Relaxed surfaces of La3Se4 (I-43d)

Miller indices refer to the conventional cell with roughly a = 9.1 Å. A slab's termination, or an adsorbate's site, needn't be the most stable one. Unless it was free, the lattice is the bulk crystal's, which may come from another functional.

A (211) slab (18 La and 24 Se atoms), relaxed in r2SCAN with the first 18 atoms held:
42
Lattice="7.884 0 0 0 12.8745 0 0 0 26.5951" pbc="T T F"
Se 3.55 0 11.342
Se 7.492 6.437 11.342
Se 4.864 8.695 11.537
Se 0.922 10.616 11.537
Se 2.49 3.219 12.091
Se 6.432 3.219 12.091
La 0.657 0.805 12.556
La 4.599 5.633 12.556
Se 2.236 7.398 13.395
Se 6.178 11.914 13.395
La 7.227 8.851 13.485
La 3.285 10.461 13.485
La 4.599 1.609 13.949
La 0.657 4.828 13.949
Se 2.236 0 15.059
Se 6.178 6.437 15.059
Se 7.492 2.258 15.253
Se 3.55 4.179 15.253
Se 2.546 1.85 7.971
Se 6.488 4.587 7.971
Se 7.793 9.467 8.428
Se 3.851 9.844 8.428
La 5.827 7.302 8.911
La 1.885 12.01 8.911
Se 7.3 0.848 9.62
La 4.723 2.757 9.612
La 0.781 3.68 9.612
Se 3.358 5.589 9.62
La 2.021 8.154 10.275
La 5.963 11.158 10.275
Se 1.207 9.622 16.066
Se 5.149 9.69 16.066
La 3.284 7.122 16.257
La 7.226 12.19 16.257
La 1.997 2.38 17.089
La 5.939 4.058 17.089
Se 4.816 1.141 17.338
Se 0.874 5.296 17.338
La 7.105 7.787 17.476
La 3.163 11.525 17.476
Se 0.925 0.104 18.641
Se 4.867 6.333 18.641

A (211) slab (18 La and 24 Se atoms), relaxed in r2SCAN with the first 18 atoms held:
42
Lattice="7.884 0 0 0 12.8745 0 0 0 26.7897" pbc="T T F"
Se 3.55 0 11.342
Se 7.492 6.437 11.342
Se 4.864 8.695 11.537
Se 0.922 10.616 11.537
Se 2.49 3.219 12.091
Se 6.432 3.219 12.091
La 0.657 0.805 12.556
La 4.599 5.633 12.556
Se 2.236 7.398 13.395
Se 6.178 11.914 13.395
La 7.227 8.851 13.485
La 3.285 10.461 13.485
La 4.599 1.609 13.949
La 0.657 4.828 13.949
Se 2.236 0 15.059
Se 6.178 6.437 15.059
Se 7.492 2.258 15.253
Se 3.55 4.179 15.253
Se 6.416 4.545 7.964
Se 7.797 9.455 8.427
Se 3.901 9.782 8.405
La 5.781 7.289 8.916
La 1.887 11.805 9.012
Se 7.49 0.903 9.565
Se 3.295 5.527 9.571
La 4.701 2.777 9.741
La 0.624 3.901 9.829
La 5.976 11.207 10.22
La 2.032 8.106 10.282
Se 1.039 9.76 15.724
Se 5.116 9.734 16.193
La 7.061 12.276 16.276
La 3.293 7.137 16.531
La 1.997 2.31 17.079
La 5.934 4.039 17.093
Se 0.872 5.212 17.23
Se 4.729 1.081 17.366
La 7.373 7.86 17.619
La 2.857 11.186 17.655
Se 0.788 0.13 18.628
Se 5.135 6.296 18.691
Se 2.05 8.641 18.861

A (100) slab (18 La and 24 Se atoms), relaxed in r2SCAN with the first 16 atoms held:
42
Lattice="9.1037 0 0 0 9.1037 0 0 0 29.2955" pbc="T T F"
Se 5.231 5.231 12.372
Se 3.873 8.424 12.372
La 4.552 2.276 12.831
Se 7.507 1.597 13.289
Se 1.597 2.955 13.289
La 1.138 0 13.969
La 7.966 4.552 13.969
Se 1.597 6.149 14.648
Se 7.507 7.507 14.648
La 4.552 6.828 15.107
Se 3.873 0.679 15.565
Se 5.231 3.873 15.565
La 6.828 1.138 16.244
La 2.276 3.414 16.244
Se 0.679 0.679 16.924
Se 8.424 3.873 16.924
Se 8.018 3.797 7.937
La 9.003 6.42 8.531
Se 2.862 6.303 8.711
Se 6.25 7.405 8.771
La 5.43 4.538 9.377
La 3.674 9.065 9.532
Se 2.879 2.907 10.02
Se 6.094 1.614 10.187
La 9.009 2.429 10.483
Se 0.683 8.612 10.731
Se 8.46 5.314 11.176
La 2.3 5.727 11.693
La 6.895 8.021 11.674
La 0.025 6.847 17.153
Se 2.937 6.206 17.749
Se 6.198 7.429 17.76
La 5.526 4.576 18.789
La 3.609 9.059 18.79
Se 6.212 1.503 19.343
Se 2.903 3.023 19.338
La -0.001 2.264 19.399
Se 0.94 8.562 20.297
Se 8.144 5.031 20.38
La 1.955 5.734 20.464
La 7.139 7.881 20.488
Se 4.542 6.817 21.063

A (321) slab (30 La and 40 Se atoms), relaxed in r2SCAN with the first 31 atoms held:
70
Lattice="7.884 0 0 -2.628 19.6662 0 0 0 29.2575" pbc="T T F"
La 0.657 14.574 12.137
Se 4.864 6.185 12.323
Se 3.55 16.018 12.323
La 4.599 2.985 12.745
Se 0.922 8.072 12.686
Se 3.55 10.326 12.922
La 1.971 18.437 13.353
Se 2.236 4.56 13.903
La 0.657 1.931 13.962
Se -0.392 16.647 14.138
La -0.657 5.97 14.266
La 0.657 10.887 14.266
Se -1.452 13.345 14.266
Se 2.49 13.345 14.266
La 3.285 7.55 14.57
Se 6.178 8.995 14.756
Se 4.864 18.828 14.756
Se 3.55 1.048 15.119
La 4.599 15.628 15.178
Se 6.178 3.302 15.355
La 4.599 11.413 15.786
Se 2.236 17.202 16.336
La 0.657 14.574 16.395
Se 2.236 9.623 16.571
La 3.285 3.863 16.699
Se 1.176 6.321 16.699
Se 5.118 6.321 16.699
La -0.657 18.613 16.699
La 5.913 0.527 17.003
Se 0.922 1.971 17.189
Se -0.392 11.804 17.189
Se 6.399 2.803 8.072
Se 4.74 18.664 8.965
Se -0.08 7.569 9.387
La 3.482 16.007 9.406
La 4.758 0.685 9.545
La 5.776 5.337 9.476
Se 3.847 7.943 9.468
La 0.606 1.858 9.806
Se 3.282 3.463 9.814
Se 2.45 13.154 9.913
Se -1.704 15.083 10.283
La 1.853 9.946 10.383
Se 1.064 17.428 10.413
La 2.031 5.905 10.94
Se -0.534 11.495 11.42
La 5.974 8.842 11.514
Se -0.388 4.06 11.65
La -1.842 17.882 11.645
Se 2.552 0.702 11.841
Se 6.477 0.73 11.906
La 4.653 13.041 11.878
Se 3.573 13.715 17.526
La -0.722 8.761 17.629
Se -1.693 15.904 17.69
La 7.235 4.375 18.042
La 2.996 7.482 18.758
Se 5.064 2.645 18.952
Se 4.759 10.213 18.994
La 2.016 11.529 18.98
La 3.3 16.421 19.104
Se 5.263 18.935 19.239
La 5.931 13.185 19.323
Se 1.275 18.76 19.356
Se 2.006 4.6 19.619
La 2.368 1.619 19.669
Se 0.866 14.391 19.76
Se 0.914 9.039 20.08
La -0.789 16.838 20.325
Se 4.881 15.141 21.25

A (332) slab (36 La and 48 Se atoms), relaxed in r2SCAN with the first 32 atoms held:
84
Lattice="12.8745 0 0 0 15.0967 0 0 0 28.7335" pbc="T T F"
Se 9.656 1.71 12.383
Se 3.219 9.259 12.383
Se 2.258 0.072 12.672
Se 10.616 7.62 12.672
La 11.265 4.46 12.962
La 1.609 12.009 12.962
Se 6.437 6.381 13.15
Se 6.437 13.929 13.15
La 2.414 3.088 13.205
La 10.461 10.636 13.205
Se 5.477 2.13 13.643
Se 7.398 9.679 13.643
La 12.07 0.343 13.69
La 0.805 7.891 13.69
Se 3.219 5.827 14.324
Se 9.656 13.376 14.324
Se 8.695 4.189 14.613
Se 4.179 11.738 14.613
La 8.047 1.029 14.903
La 4.828 8.578 14.903
Se 0 2.95 15.091
La 8.851 7.205 15.145
Se 0 10.498 15.091
La 4.023 14.754 15.145
La 5.633 4.46 15.631
Se 11.914 6.248 15.584
La 7.242 12.009 15.631
Se 0.961 13.796 15.584
Se 3.219 2.396 16.264
Se 9.656 9.945 16.264
Se 10.616 0.758 16.554
Se 2.258 8.306 16.554
Se 12.045 4.297 7.959
Se 0.829 11.846 7.959
Se 2.84 1.109 8.556
Se 10.035 8.658 8.556
Se 2.094 6.976 8.81
Se 10.781 14.524 8.81
La 1.718 3.76 9.172
La 11.157 11.309 9.172
La 10.375 2.34 9.403
La 2.499 9.889 9.403
La 11.982 6.835 9.645
La 0.892 14.383 9.645
Se 7.39 1.295 9.799
Se 5.485 8.843 9.799
Se 9.463 5.117 10.468
Se 3.411 12.666 10.468
Se 4.336 3.713 10.734
Se 8.538 11.261 10.734
La 4.694 0.595 10.855
La 8.18 8.144 10.855
Se 12.867 2.18 11.142
Se 0.008 9.728 11.142
La 3.941 6.589 11.276
La 8.933 14.137 11.276
La 7.271 3.654 11.811
Se 0.944 5.497 11.77
La 5.604 11.202 11.811
Se 11.93 13.045 11.77
La 1.714 5.018 16.859
La 11.161 12.567 16.859
Se 6.448 7.146 16.958
Se 6.426 14.694 16.958
La 10.527 3.926 17.083
La 2.347 11.475 17.083
La 0.747 1.082 17.422
La 12.128 8.63 17.422
Se 7.604 2.926 17.73
Se 5.27 10.474 17.73
Se 9.77 6.748 18.383
Se 3.105 14.296 18.383
La 4.949 1.775 18.617
La 7.925 9.323 18.617
Se 4.274 4.807 18.669
Se 8.6 12.356 18.669
La 8.609 0.255 18.834
Se 0.008 3.536 18.815
La 4.265 7.804 18.834
Se 12.866 11.084 18.815
La 7.207 5.49 19.286
La 5.668 13.039 19.286
Se 6.408 0.378 20.762
Se 6.467 7.926 20.762
